Relaxed structures from a DFT study of an O vacancy holding one H in amorphous Ga-Zn oxide (Ga:Zn = 1:2)

They can include metastable forms and reference structures, such as a clean host or a free molecule. Learned potentials proposed many of the starting structures, and made any amorphous part.

A periodic cell (Ga24HO83Zn48, charge +1), relaxed in r2SCAN:
156
Lattice="12.67 0 0 0 12.67 0 0 0 12.67" pbc="T T T"
O 7.359 4.433 -0.001
O 9.86 7.694 0.018
O 6.586 11.702 0.04
Zn 3.361 10.65 0.11
Ga 0.494 9.049 0.235
O 6.651 7.98 0.344
O 10.513 4.846 0.509
Zn 10.178 9.611 0.591
Zn 5.736 0.599 0.707
O 3.974 12.339 0.811
Zn 7.032 6.182 0.903
Zn 6.766 9.993 0.923
O 11.886 10.159 0.915
O 11.833 0.906 1.029
Ga 9.988 0.694 1.093
Zn 8.91 3.926 1.179
Zn 1.362 6.071 1.258
Ga 10.094 6.439 1.352
Zn 4.287 5.629 1.534
O 8.91 2.081 1.617
O 1.183 7.901 1.625
O 2.967 10.072 1.93
Zn 12.076 11.784 1.927
O 8.534 5.73 2.102
O 2.679 5.263 2.37
O 10.09 12.031 2.378
O 6.145 1.22 2.463
O 5.774 6.25 2.529
O 5.879 10.032 2.627
Zn 4.277 11.331 2.571
H 1.004 1.821 2.872
O 10.602 7.347 2.86
Ga 2.232 8.822 2.94
Ga 7.712 1.925 3.047
Zn 5.624 8.103 3.232
O 0.634 11.621 3.323
Zn 7.154 5.342 3.541
Zn 1.771 0.454 3.601
Zn 4.846 1.606 3.791
Zn 12.205 7.585 3.787
O 3.726 8.154 3.842
O 7.388 3.491 3.905
O 3.647 12.643 3.851
Ga 2.897 4.582 4.027
Zn 0.13 2.564 4.074
Zn 9.142 7.305 4.15
O 0.867 8.862 4.203
Zn 6.924 10.206 4.247
Ga 9.9 11.981 4.205
O 8.534 0.907 4.349
O 3.917 3.131 4.357
O 11.123 3.329 4.446
O 7.346 8.271 4.409
O 10.925 10.306 4.593
Ga 0.079 10.518 4.652
O 1.333 3.931 4.813
O 8.491 11.016 5.027
Zn 10.046 1.966 5.23
O 8.078 5.893 5.212
O 12.216 6.264 5.238
O 1.205 1.152 5.414
O 10.848 0.251 5.498
O 3.118 5.768 5.471
Ga 3.702 7.569 5.562
O 5.668 10.868 5.604
Zn 7.314 0.174 5.66
O 5.563 1.108 5.701
Zn 2.511 2.504 5.662
Zn 10.887 4.723 5.681
Zn 4.222 12.157 5.659
Zn 7.749 3.989 5.775
O 9.786 8.015 5.916
Zn 1.141 5.46 5.993
Ga 9.631 9.835 5.953
O 5.426 7.132 6.085
Ga 7.279 7.403 6.183
O 0.735 10.941 6.296
O 9.306 3.19 6.577
Zn 11.497 7.409 6.65
Zn 4.904 5.374 6.734
Ga 1.292 12.645 6.819
O 6.111 3.876 6.851
O 2.677 8.171 6.917
Ga 5.123 2.241 7.071
O 3.077 12.359 7.155
O 3.368 2.682 7.321
O 7.737 9.304 7.25
Ga 6.386 10.621 7.259
Zn 11.041 12.421 7.344
Zn 1.534 9.605 7.421
O 10.789 5.661 7.485
O 7.388 12.196 7.463
O 10.313 10.532 7.559
O 12.607 8.419 7.835
O 7.524 6.551 7.886
O 1.089 5.154 7.958
O 0.077 0.298 8.147
Zn 2.318 6.846 8.222
Ga 9.78 2.751 8.3
O 3.841 5.578 8.299
O 11.576 3.116 8.519
Zn 2.717 3.947 8.538
Zn 9.35 6.397 8.531
O 9.822 0.903 8.57
Ga 12.047 4.88 8.631
O 5.216 10.542 8.623
O 5.878 1.995 8.737
Zn 6.784 3.741 8.731
Ga 11.409 9.48 8.677
Ga 8.583 9.475 8.946
Zn 3.606 11.642 8.86
Ga 8.278 12.662 8.958
O 10.034 8.278 9.225
O 2.15 10.306 9.179
O 8.625 3.654 9.386
Zn 12.407 1.615 9.504
Ga 6.84 6.757 9.604
O 8.812 11.085 9.883
O 7.3 8.705 10.043
O 6.068 4.922 10.098
O 5.156 7.328 10.1
Zn 5.444 9.394 10.062
Ga 4.114 5.729 10.179
O 2.474 7.046 10.184
O 11.769 10.412 10.157
Ga 5.58 1.081 10.297
O 11.761 5.674 10.267
O 4.013 0.129 10.352
O 7.294 0.406 10.448
O 3.141 4.12 10.418
Zn 0.888 11.173 10.379
O 8.543 6.401 10.464
Zn 2.616 8.957 10.538
Zn 10.78 7.359 10.934
Zn 10.886 11.86 10.945
O 12.668 0.142 10.96
Zn 8.27 4.577 11.004
Zn 0.866 6.443 10.984
O 12.541 2.798 11.161
O 4.277 9.356 11.618
Ga 8.049 11.7 11.637
O 12.493 7.864 11.712
Zn 1.946 3.568 11.755
Zn 5.604 3.92 11.838
Zn 8.164 8.191 11.751
O 5.273 2.023 11.92
Zn 11.777 4.403 11.867
O 1.659 10.093 11.923
Zn 3.396 0.848 12.043
Zn 4.98 7.632 12.111
O 9.616 12.642 12.102
Ga 0.246 1.376 12.325
O 4.56 5.693 12.335
O 0.942 5.091 12.43
O 8.52 10.025 12.544
O 1.968 1.887 12.664

A periodic cell (Ga24HO83Zn48, charge +1), relaxed in HSE06:
156
Lattice="12.67 0 0 0 12.67 0 0 0 12.67" pbc="T T T"
O 9.858 7.671 0.021
Zn 3.368 10.632 0.11
O 6.618 11.705 0.059
Ga 0.494 9.05 0.232
O 6.655 7.969 0.344
O 10.536 4.842 0.538
Zn 10.181 9.575 0.604
Zn 5.752 0.598 0.707
O 3.993 12.325 0.798
Zn 7.03 6.172 0.91
Zn 6.785 9.992 0.929
O 11.884 10.148 0.916
O 11.832 0.899 1.008
Ga 9.989 0.697 1.092
Zn 8.921 3.922 1.173
Zn 1.37 6.065 1.266
Ga 10.09 6.429 1.365
Zn 4.302 5.604 1.548
O 8.917 2.081 1.627
O 1.198 7.902 1.604
O 2.994 10.052 1.929
Zn 12.069 11.78 1.919
O 8.534 5.721 2.101
O 2.683 5.258 2.372
O 10.093 12.047 2.381
O 6.146 1.257 2.453
O 5.78 6.245 2.536
O 5.897 10.023 2.633
Zn 4.284 11.327 2.563
H 0.995 1.833 2.856
O 10.588 7.349 2.865
Ga 2.232 8.815 2.928
Ga 7.714 1.929 3.051
Zn 5.616 8.101 3.232
O 0.646 11.625 3.299
Zn 7.171 5.337 3.544
Zn 1.779 0.455 3.585
Zn 4.843 1.607 3.787
Zn 12.184 7.592 3.807
O 3.715 8.146 3.845
O 3.656 12.641 3.843
O 7.402 3.49 3.915
Ga 2.876 4.574 4.023
Zn 0.118 2.557 4.09
Zn 9.135 7.323 4.173
O 0.859 8.869 4.173
Ga 9.901 11.994 4.204
O 3.894 3.128 4.333
Zn 6.94 10.196 4.256
O 8.514 0.898 4.351
O 7.331 8.265 4.428
O 11.111 3.333 4.456
O 10.952 10.331 4.586
Ga 0.101 10.531 4.633
O 1.322 3.932 4.817
O 8.516 11.002 5.019
Zn 10.014 1.978 5.228
O 8.072 5.902 5.223
O 12.219 6.271 5.251
O 1.216 1.148 5.399
O 10.841 0.273 5.486
O 3.113 5.757 5.462
Ga 3.685 7.556 5.559
O 5.709 10.921 5.602
Zn 7.285 0.16 5.657
O 5.55 1.128 5.703
Zn 2.509 2.508 5.659
Zn 10.894 4.735 5.677
Zn 4.225 12.171 5.655
Zn 7.742 3.994 5.787
O 9.819 8.04 5.909
Ga 9.674 9.852 5.943
Zn 1.145 5.458 5.999
O 5.403 7.128 6.093
Ga 7.248 7.399 6.186
O 0.773 10.944 6.269
O 9.289 3.181 6.595
Zn 4.886 5.364 6.734
Zn 11.506 7.408 6.671
Ga 1.301 12.646 6.806
O 6.102 3.875 6.861
O 2.642 8.148 6.899
Ga 5.113 2.245 7.079
O 3.082 12.376 7.152
O 3.363 2.7 7.316
O 7.723 9.302 7.264
Ga 6.395 10.629 7.262
Zn 11.042 12.444 7.332
Zn 1.524 9.601 7.424
O 10.786 5.661 7.493
O 10.328 10.552 7.545
O 7.391 12.199 7.468
O 12.587 8.447 7.85
O 7.515 6.564 7.885
O 1.075 5.153 7.964
O 0.084 0.318 8.12
Zn 2.327 6.842 8.236
Ga 9.771 2.742 8.309
O 3.838 5.574 8.307
O 11.561 3.12 8.537
Zn 2.71 3.951 8.545
Zn 9.342 6.419 8.519
O 9.82 0.896 8.58
Ga 12.037 4.879 8.639
O 5.204 10.525 8.601
O 5.859 1.987 8.74
Zn 6.776 3.72 8.741
Ga 11.387 9.503 8.684
Zn 3.607 11.642 8.854
Ga 8.558 9.461 8.952
Ga 8.281 12.65 8.96
O 10.023 8.292 9.226
O 2.146 10.309 9.177
O 8.61 3.615 9.399
Zn 12.418 1.621 9.496
Ga 6.838 6.747 9.604
O 8.794 11.07 9.878
Zn 5.438 9.38 10.043
O 6.07 4.918 10.098
O 5.156 7.311 10.099
O 7.289 8.69 10.051
Ga 4.115 5.72 10.183
O 2.474 7.049 10.189
O 11.753 10.431 10.158
O 4.014 0.129 10.349
Ga 5.581 1.069 10.297
O 11.759 5.671 10.272
O 7.288 0.386 10.442
O 3.136 4.125 10.424
O 8.541 6.397 10.45
Zn 0.878 11.16 10.386
Zn 2.612 8.963 10.54
O 0.008 0.157 10.946
Zn 10.784 7.356 10.935
Zn 10.896 11.895 10.945
Zn 8.266 4.579 10.991
Zn 0.862 6.451 10.987
O 12.555 2.804 11.168
O 4.277 9.346 11.604
Ga 8.059 11.695 11.638
O 12.494 7.881 11.699
Zn 1.935 3.57 11.758
Zn 5.615 3.916 11.842
Zn 8.161 8.193 11.756
O 5.282 2.017 11.914
Zn 11.789 4.41 11.879
O 1.656 10.096 11.928
Zn 3.415 0.853 12.051
Zn 4.991 7.626 12.102
O 9.611 12.648 12.102
Ga 0.253 1.378 12.319
O 4.569 5.685 12.349
O 0.946 5.103 12.43
O 8.533 10.02 12.544
O 1.972 1.882 12.657
O 7.372 4.428 12.664

A periodic cell (Ga24HO83Zn48, charge +1), relaxed in r2SCAN:
156
Lattice="12.67 0 0 0 12.67 0 0 0 12.67" pbc="T T T"
O 2.022 1.948 0.075
O 10.037 7.298 0.079
Zn 3.466 10.65 0.088
O 6.768 11.601 0.128
Ga 0.528 9.147 0.191
O 6.745 7.91 0.331
O 10.634 4.252 0.406
O 11.789 10.3 0.63
Zn 5.859 0.518 0.707
O 4.09 12.309 0.849
H 11.182 3.732 1.013
Zn 7.224 6.182 0.982
Zn 10.224 9.171 1.047
Zn 6.954 9.86 0.961
O 11.922 1.004 1.087
Zn 8.794 3.837 1.07
Ga 10.077 0.706 1.158
Zn 0.781 6.026 1.487
O 8.905 2.034 1.627
Zn 4.309 5.774 1.556
Ga 10.503 6.262 1.624
O 0.983 8.046 1.71
O 3.12 10.022 1.913
Zn 12.09 11.772 1.905
O 8.787 5.574 2.085
O 2.582 5.549 2.225
O 6.168 1.089 2.506
O 5.92 6.194 2.54
Zn 4.493 11.244 2.53
O 10.201 12.11 2.503
O 10.424 7.955 2.705
O 6.054 9.965 2.676
Ga 2.274 8.838 2.92
Ga 7.723 1.836 3.042
Zn 5.685 8.051 3.247
O 0.688 11.609 3.249
Zn 7.393 5.237 3.55
Zn 12.235 7.895 3.494
Zn 12.003 4.887 3.636
Zn 2.04 0.076 3.784
Zn 4.85 1.681 3.77
Ga 2.721 4.619 3.757
O 3.769 8.099 3.79
O 7.146 3.385 3.863
O 3.895 12.515 3.877
O 3.573 3.042 4.022
Zn 9.184 7.658 4.188
O 0.969 8.987 4.241
Zn 7.04 10.242 4.32
Ga 10.035 12.109 4.332
O 8.599 1.008 4.424
O 10.595 3.902 4.418
O 1.027 4.112 4.417
O 7.303 8.298 4.546
Ga 0.23 10.624 4.743
O 11.081 10.51 4.79
O 12.304 6.501 4.911
Zn 10.267 2.205 5.138
O 8.302 5.962 5.118
O 8.607 11.103 5.092
O 1.37 0.999 5.311
O 3.025 5.653 5.332
Zn 2.1 2.699 5.387
Ga 3.689 7.427 5.473
O 10.926 0.503 5.571
Zn 7.415 0.179 5.729
O 5.645 1.263 5.7
Zn 7.22 3.079 5.746
O 5.921 10.998 5.736
Zn 4.429 12.169 5.686
Zn 9.763 4.883 5.848
Zn 1.058 5.531 5.838
O 5.386 6.795 5.894
O 9.899 8.177 5.924
Ga 7.173 7.152 6.074
Ga 9.695 9.974 6.158
O 1.208 11.051 6.247
Zn 11.602 7.447 6.462
O 9.017 3.087 6.579
Zn 4.638 5.1 6.585
O 2.751 8.109 6.846
Ga 1.584 0.107 6.88
O 5.833 3.663 6.907
O 3.05 2.839 7.078
Ga 4.68 1.968 7.181
O 3.454 0.074 7.274
O 10.687 5.787 7.386
Zn 1.652 9.569 7.382
O 8.042 9.597 7.426
Ga 6.617 10.779 7.418
Zn 11.226 12.55 7.369
O 10.601 10.689 7.621
O 7.483 12.43 7.611
O 0.008 8.439 7.739
O 0.985 5.213 7.776
O 7.553 6.711 7.832
O 0.304 0.386 8.158
O 3.761 5.556 8.227
Zn 2.245 6.841 8.169
Ga 9.675 2.722 8.28
O 11.448 3.191 8.501
Zn 2.566 3.971 8.503
Ga 11.957 4.944 8.469
Zn 9.392 6.629 8.524
O 9.996 0.924 8.662
Zn 6.549 3.559 8.721
Ga 11.548 9.501 8.7
O 5.363 10.571 8.686
O 5.476 1.917 8.845
Zn 3.761 11.664 8.924
Ga 8.464 0.028 9.123
O 2.295 10.342 9.115
Ga 8.663 9.493 9.157
O 10.147 8.336 9.322
O 8.389 3.389 9.382
Zn 12.345 1.605 9.496
Ga 6.842 6.737 9.557
O 6.018 4.892 10.05
O 5.175 7.319 10.044
O 8.909 11.091 10.022
Ga 4.105 5.729 10.081
O 2.499 7.083 10.11
Zn 5.539 9.403 10.125
O 11.814 5.723 10.15
O 7.368 8.66 10.156
O 11.989 10.32 10.211
Zn 1.038 11.243 10.293
Ga 5.633 0.98 10.407
O 3.016 4.192 10.369
O 8.536 6.333 10.371
Zn 2.681 8.973 10.531
O 7.385 0.422 10.559
O 4.091 12.639 10.556
Zn 8.14 4.516 10.864
Zn 10.947 7.385 10.985
O 0.089 0.059 11.067
O 12.637 2.722 11.069
Zn 1.011 6.422 11.06
Zn 11.226 11.461 11.523
Zn 11.846 4.382 11.553
O 4.347 9.297 11.635
O 12.644 7.879 11.705
Zn 1.99 3.637 11.847
Zn 8.347 8.028 11.811
Ga 8.247 11.603 11.761
Zn 5.558 3.938 11.882
O 1.758 10.137 11.91
O 5.317 2.011 11.988
Zn 5.072 7.558 12.081
Zn 3.451 0.884 12.163
O 9.784 12.54 12.224
Ga 0.326 1.372 12.323
O 4.559 5.661 12.333
O 0.857 5.096 12.465
O 7.362 4.473 12.614
O 8.745 9.836 12.663

A periodic cell (Ga24HO83Zn48, charge +1), relaxed in HSE06:
156
Lattice="12.67 0 0 0 12.67 0 0 0 12.67" pbc="T T T"
O 8.744 9.85 0.003
O 2.027 1.943 0.071
O 10.031 7.312 0.077
Zn 3.47 10.627 0.091
O 6.776 11.607 0.131
Ga 0.525 9.142 0.189
O 6.75 7.905 0.331
O 10.649 4.223 0.391
O 11.799 10.3 0.64
Zn 5.862 0.519 0.709
O 4.097 12.294 0.841
H 11.197 3.732 1.015
Zn 7.214 6.168 0.978
Zn 10.225 9.184 1.049
Zn 6.954 9.867 0.965
O 11.924 1.005 1.075
Zn 8.815 3.835 1.052
Ga 10.082 0.716 1.166
Zn 0.804 6.03 1.452
O 8.912 2.038 1.642
Zn 4.314 5.755 1.563
Ga 10.491 6.294 1.632
O 0.994 8.041 1.7
O 3.134 10.001 1.912
Zn 12.096 11.784 1.911
O 8.792 5.572 2.073
O 2.585 5.526 2.224
O 6.168 1.111 2.5
O 5.924 6.195 2.54
Zn 4.483 11.242 2.531
O 10.214 12.13 2.515
O 10.409 7.969 2.713
O 6.059 9.963 2.683
Ga 2.272 8.833 2.915
Ga 7.722 1.84 3.045
Zn 5.679 8.051 3.248
O 0.702 11.607 3.245
Zn 7.411 5.234 3.541
Zn 12.235 7.875 3.484
Zn 11.986 4.868 3.672
Zn 2.03 0.103 3.782
Zn 4.842 1.671 3.768
Ga 2.701 4.599 3.752
O 3.76 8.09 3.79
O 7.152 3.388 3.864
O 3.886 12.51 3.88
O 3.546 3.022 4
Zn 9.178 7.672 4.21
O 0.96 8.99 4.218
Zn 7.041 10.233 4.331
Ga 10.042 12.106 4.338
O 8.576 1.005 4.432
O 10.571 3.899 4.434
O 1.019 4.102 4.426
O 7.29 8.295 4.561
Ga 0.239 10.624 4.733
O 11.095 10.522 4.802
O 12.308 6.502 4.917
Zn 10.228 2.201 5.146
O 8.296 5.968 5.119
O 8.621 11.092 5.085
O 1.365 0.999 5.319
O 3.021 5.637 5.317
Zn 2.101 2.693 5.397
Ga 3.678 7.409 5.464
O 10.914 0.508 5.57
Zn 7.396 0.153 5.727
O 5.636 1.275 5.704
Zn 7.208 3.068 5.743
O 5.949 11.041 5.739
Zn 4.424 12.177 5.688
Zn 1.06 5.526 5.837
Zn 9.744 4.878 5.865
O 5.371 6.785 5.89
O 9.906 8.194 5.932
Ga 7.152 7.139 6.066
Ga 9.706 9.986 6.166
O 1.218 11.045 6.235
Zn 11.603 7.45 6.466
O 9.002 3.088 6.597
Zn 4.628 5.09 6.581
O 2.729 8.091 6.824
Ga 1.58 0.096 6.877
O 5.835 3.665 6.912
O 3.059 2.843 7.081
Ga 4.686 1.98 7.185
O 3.442 0.069 7.272
O 10.684 5.79 7.393
Zn 1.649 9.565 7.38
O 8.049 9.62 7.439
Ga 6.624 10.79 7.425
Zn 11.218 12.561 7.367
O 10.602 10.696 7.627
O 7.483 12.436 7.621
O 12.666 8.457 7.744
O 0.976 5.212 7.778
O 7.545 6.734 7.824
O 0.302 0.393 8.145
O 3.763 5.554 8.225
Zn 2.256 6.837 8.172
Ga 9.67 2.722 8.29
O 11.436 3.199 8.511
Zn 2.564 3.978 8.504
Ga 11.949 4.946 8.469
Zn 9.386 6.662 8.506
O 9.986 0.928 8.665
Zn 6.553 3.552 8.726
Ga 11.541 9.512 8.706
O 5.352 10.556 8.664
O 5.478 1.913 8.843
Zn 3.76 11.662 8.921
Ga 8.46 0.032 9.131
O 2.292 10.339 9.114
Ga 8.664 9.505 9.164
O 10.143 8.35 9.327
O 8.388 3.376 9.393
Zn 12.349 1.604 9.492
Ga 6.848 6.741 9.55
O 6.023 4.897 10.044
O 5.182 7.311 10.037
O 8.898 11.098 10.031
Ga 4.116 5.724 10.071
O 11.816 5.717 10.15
O 2.506 7.08 10.107
Zn 5.543 9.397 10.108
O 7.37 8.663 10.152
O 11.977 10.323 10.219
Zn 1.032 11.222 10.308
Ga 5.631 0.982 10.406
O 3.038 4.19 10.367
O 8.536 6.341 10.354
Zn 2.688 8.973 10.527
O 4.091 12.65 10.545
O 7.38 0.424 10.561
Zn 8.145 4.532 10.852
Zn 1.004 6.428 11.041
Zn 10.948 7.373 10.987
O 0.097 0.058 11.072
O 12.664 2.716 11.061
Zn 11.235 11.474 11.538
Zn 11.866 4.37 11.552
O 4.352 9.292 11.619
O 12.643 7.876 11.709
Zn 2.002 3.63 11.838
Zn 8.341 8.051 11.816
Ga 8.251 11.613 11.769
Zn 5.569 3.94 11.88
O 1.758 10.123 11.914
O 5.319 2.01 11.984
Zn 5.086 7.556 12.067
Zn 3.466 0.883 12.17
O 9.782 12.545 12.239
Ga 0.336 1.372 12.319
O 4.576 5.661 12.345
O 0.875 5.094 12.442
O 7.374 4.465 12.606

A periodic cell (Ga24HO83Zn48, charge +1), relaxed in r2SCAN:
156
Lattice="12.67 0 0 0 12.67 0 0 0 12.67" pbc="T T T"
O 7.32 4.431 0.004
Ga 0.562 9.132 0.047
O 2.058 1.956 0.067
O 10.044 7.403 0.06
O 6.777 11.625 0.085
O 6.711 7.902 0.369
O 11.879 10.332 0.594
Zn 5.857 0.506 0.712
O 4.08 12.316 0.822
Zn 10.263 9.272 0.914
Zn 6.902 9.883 0.913
O 11.931 0.991 0.983
Zn 7.158 6.132 0.991
Ga 10.099 0.685 1.083
Zn 8.759 3.782 1.15
Ga 10.505 5.875 1.148
Zn 0.768 6.048 1.429
O 1.181 7.967 1.407
Zn 4.237 5.745 1.609
O 8.936 1.987 1.653
O 3.232 9.911 1.773
Zn 12.23 11.824 1.859
O 8.799 5.597 2.086
O 2.502 5.346 2.233
H 10.755 7.49 2.429
O 10.295 12.102 2.436
O 6.148 1.196 2.474
Zn 4.374 11.245 2.526
O 5.886 6.175 2.577
O 6.039 9.998 2.642
Ga 2.279 8.751 2.722
O 10.383 8.313 2.808
Ga 7.724 1.852 3.052
O 0.911 12.033 3.134
Zn 5.676 8.088 3.158
Zn 7.394 5.285 3.599
Zn 2.119 0.748 3.689
Ga 2.643 4.375 3.749
O 3.74 7.994 3.671
Zn 4.824 1.609 3.783
O 3.163 2.608 3.824
O 7.236 3.413 3.917
O 3.848 12.487 3.893
Zn 11.934 4.952 3.95
O 1.006 9.21 3.971
Zn 9.028 7.621 4.16
Zn 11.927 8.441 4.158
Zn 7.134 10.257 4.204
Ga 10.061 12.185 4.238
O 8.558 0.923 4.402
O 10.486 3.927 4.524
O 7.235 8.325 4.536
O 0.982 4.182 4.618
Ga 0.59 10.934 4.551
O 11.413 10.62 4.67
O 12.397 6.629 4.916
O 8.794 10.961 4.935
Zn 10.199 2.212 5.225
O 3.275 5.44 5.21
O 8.23 6.079 5.217
Ga 3.709 7.296 5.337
O 1.27 1.02 5.435
O 10.892 0.505 5.567
O 10.245 8.245 5.598
O 6.009 11.093 5.603
Zn 7.343 0.132 5.692
O 5.654 1.343 5.693
Zn 1.785 2.786 5.7
Zn 4.392 12.126 5.661
Zn 7.116 3.009 5.784
Zn 1.287 5.828 5.828
Zn 9.541 4.846 5.937
Ga 10.058 10.021 5.906
O 5.349 7.03 6.131
O 1.469 11.016 6.165
Ga 7.165 7.393 6.272
O 2.359 7.745 6.517
Zn 11.596 7.254 6.622
O 8.927 3.02 6.658
Zn 4.804 5.225 6.716
Ga 1.669 0.053 6.911
O 5.825 3.676 7.006
Ga 4.674 1.966 7.23
O 3.01 2.778 7.168
O 3.541 0.081 7.287
O 7.812 9.194 7.287
Zn 1.613 9.439 7.261
Ga 6.595 10.614 7.282
O 10.635 5.699 7.413
Zn 11.239 12.539 7.357
O 10.555 10.652 7.54
O 7.567 12.188 7.502
O 0.975 5.186 7.736
O 12.632 8.438 7.745
O 7.523 6.499 7.911
O 0.343 0.237 8.176
Zn 2.236 6.83 8.213
Ga 9.667 2.666 8.346
O 3.735 5.566 8.252
O 11.476 3.084 8.431
Ga 11.974 4.845 8.448
Zn 2.545 3.991 8.524
O 5.314 10.417 8.528
O 9.973 0.851 8.636
Zn 9.345 6.4 8.658
Ga 11.47 9.477 8.691
O 5.615 1.839 8.812
Zn 6.654 3.529 8.816
Zn 3.794 11.581 8.904
Ga 8.556 9.314 9.027
O 2.302 10.258 8.975
Ga 8.472 12.546 9.032
O 10.098 8.255 9.211
Zn 12.409 1.543 9.471
O 8.505 3.486 9.486
Ga 6.817 6.56 9.652
O 8.826 10.923 9.898
Zn 5.517 9.284 10.01
O 5.929 4.829 10.068
Ga 4.082 5.689 10.129
O 11.78 5.658 10.104
O 2.459 7.068 10.116
O 5.157 7.253 10.075
O 7.331 8.555 10.143
O 11.936 10.413 10.111
Zn 1.033 11.231 10.128
Ga 5.676 0.918 10.391
O 2.984 4.179 10.385
O 7.425 0.332 10.476
O 8.529 6.286 10.48
Zn 2.674 8.961 10.483
O 4.117 12.591 10.511
Zn 10.884 7.332 10.924
O 0.163 0.063 11.012
O 0.02 2.714 11.008
Zn 0.913 6.405 11.003
Zn 8.626 4.47 11.152
O 12.594 7.964 11.489
O 4.355 9.304 11.55
Zn 11.299 11.508 11.514
Zn 11.79 4.275 11.579
Ga 8.242 11.548 11.677
Zn 8.298 8.022 11.825
O 1.766 10.182 11.786
O 5.342 1.965 11.944
Zn 1.978 3.667 11.883
Zn 5.626 3.914 11.864
Zn 3.483 0.896 12.119
Zn 5.026 7.567 12.109
O 9.78 12.502 12.155
Ga 0.38 1.377 12.274
O 0.773 5.088 12.424
O 4.526 5.667 12.383
O 10.159 4.466 12.54
O 8.709 9.847 12.614
Zn 3.489 10.671 12.661

A periodic cell (Ga24HO83Zn48, charge +1), relaxed in HSE06:
156
Lattice="12.67 0 0 0 12.67 0 0 0 12.67" pbc="T T T"
Zn 3.496 10.645 0.003
O 2.057 1.943 0.056
O 10.044 7.397 0.055
Ga 0.563 9.129 0.066
O 6.797 11.626 0.095
O 6.718 7.893 0.363
O 11.88 10.325 0.603
Zn 5.868 0.509 0.706
O 4.096 12.302 0.81
Zn 10.266 9.258 0.915
Zn 6.918 9.882 0.918
O 11.924 0.991 0.974
Zn 7.157 6.123 0.994
Ga 10.094 0.691 1.082
Zn 8.761 3.773 1.127
Ga 10.494 5.868 1.143
Zn 0.808 6.052 1.415
O 1.19 7.973 1.424
Zn 4.262 5.724 1.608
O 8.933 1.986 1.659
O 3.243 9.906 1.789
Zn 12.216 11.833 1.868
O 8.798 5.581 2.076
O 2.526 5.338 2.23
H 10.745 7.48 2.446
O 10.29 12.122 2.44
O 6.148 1.215 2.466
Zn 4.389 11.247 2.52
O 5.896 6.177 2.582
O 6.057 9.991 2.646
Ga 2.287 8.756 2.737
O 10.384 8.303 2.815
Ga 7.72 1.854 3.054
O 0.917 12.014 3.125
Zn 5.675 8.087 3.176
Zn 7.415 5.282 3.598
Zn 2.122 0.73 3.679
Ga 2.64 4.378 3.746
O 3.739 8.002 3.692
Zn 4.824 1.61 3.78
O 3.168 2.62 3.825
O 7.236 3.413 3.918
Zn 11.933 4.947 3.929
O 3.856 12.491 3.888
O 1.007 9.21 3.976
Zn 9.035 7.641 4.191
Zn 11.939 8.424 4.155
Zn 7.133 10.251 4.222
Ga 10.049 12.198 4.237
O 8.54 0.922 4.405
O 10.491 3.935 4.532
Ga 0.591 10.932 4.548
O 0.983 4.173 4.601
O 7.235 8.326 4.556
O 11.418 10.637 4.659
O 12.395 6.619 4.926
O 8.805 10.96 4.933
Zn 10.183 2.221 5.224
O 3.253 5.45 5.209
O 8.236 6.086 5.22
O 1.276 1.012 5.419
Ga 3.698 7.301 5.352
O 10.883 0.515 5.554
O 10.267 8.267 5.601
O 6.009 11.096 5.61
Zn 7.331 0.127 5.702
O 5.649 1.344 5.696
Zn 1.81 2.77 5.673
Zn 4.392 12.131 5.659
Zn 7.115 3.015 5.782
Zn 1.276 5.801 5.825
Zn 9.55 4.852 5.942
Ga 10.088 10.041 5.894
O 5.344 7.016 6.119
O 1.456 11.021 6.163
Ga 7.153 7.386 6.274
O 2.37 7.762 6.537
Zn 11.601 7.259 6.629
O 8.925 3.029 6.663
Zn 4.787 5.217 6.705
Ga 1.659 0.055 6.902
O 5.82 3.676 7
Ga 4.676 1.972 7.227
O 3.015 2.777 7.162
O 3.526 0.079 7.278
O 7.793 9.193 7.304
Zn 1.61 9.451 7.269
Ga 6.588 10.612 7.287
Zn 11.229 12.559 7.349
O 10.635 5.709 7.425
O 10.562 10.664 7.532
O 7.558 12.181 7.51
O 0.963 5.184 7.738
O 12.621 8.457 7.75
O 7.518 6.506 7.91
O 0.332 0.272 8.152
O 3.73 5.56 8.246
Zn 2.233 6.818 8.21
Ga 9.656 2.669 8.35
O 11.457 3.095 8.451
Zn 2.543 3.99 8.518
Ga 11.965 4.849 8.454
O 5.301 10.41 8.518
O 9.949 0.856 8.626
Zn 9.338 6.426 8.654
Ga 11.459 9.493 8.689
O 5.613 1.837 8.806
Zn 6.646 3.527 8.813
Zn 3.789 11.583 8.896
Ga 8.546 9.317 9.031
O 2.295 10.263 8.988
Ga 8.461 12.545 9.035
O 10.093 8.27 9.216
Zn 12.41 1.546 9.475
O 8.494 3.473 9.489
Ga 6.816 6.556 9.647
O 8.814 10.924 9.898
Zn 5.516 9.276 9.997
O 5.923 4.831 10.058
Ga 4.082 5.686 10.116
O 11.788 5.66 10.107
O 2.462 7.066 10.111
O 5.159 7.244 10.066
O 7.328 8.552 10.142
O 11.924 10.405 10.121
Zn 1.026 11.205 10.164
Ga 5.67 0.92 10.383
O 2.985 4.182 10.379
O 7.413 0.324 10.473
O 8.521 6.288 10.47
Zn 2.675 8.959 10.485
O 4.114 12.605 10.496
Zn 10.902 7.339 10.927
O 0.159 0.064 11.012
O 0.024 2.71 11.015
Zn 0.918 6.404 11.001
Zn 8.625 4.475 11.144
O 12.605 7.956 11.514
O 4.354 9.294 11.539
Zn 11.301 11.51 11.526
Zn 11.802 4.279 11.583
Ga 8.246 11.55 11.68
Zn 8.296 8.029 11.823
O 1.766 10.168 11.804
O 5.345 1.963 11.935
Zn 1.977 3.655 11.872
Zn 5.627 3.917 11.858
Zn 3.496 0.891 12.123
Zn 5.043 7.56 12.093
O 9.776 12.506 12.158
Ga 0.38 1.373 12.273
O 0.785 5.084 12.42
O 4.536 5.663 12.385
O 10.164 4.463 12.533
O 8.718 9.848 12.614
O 7.321 4.427 12.663
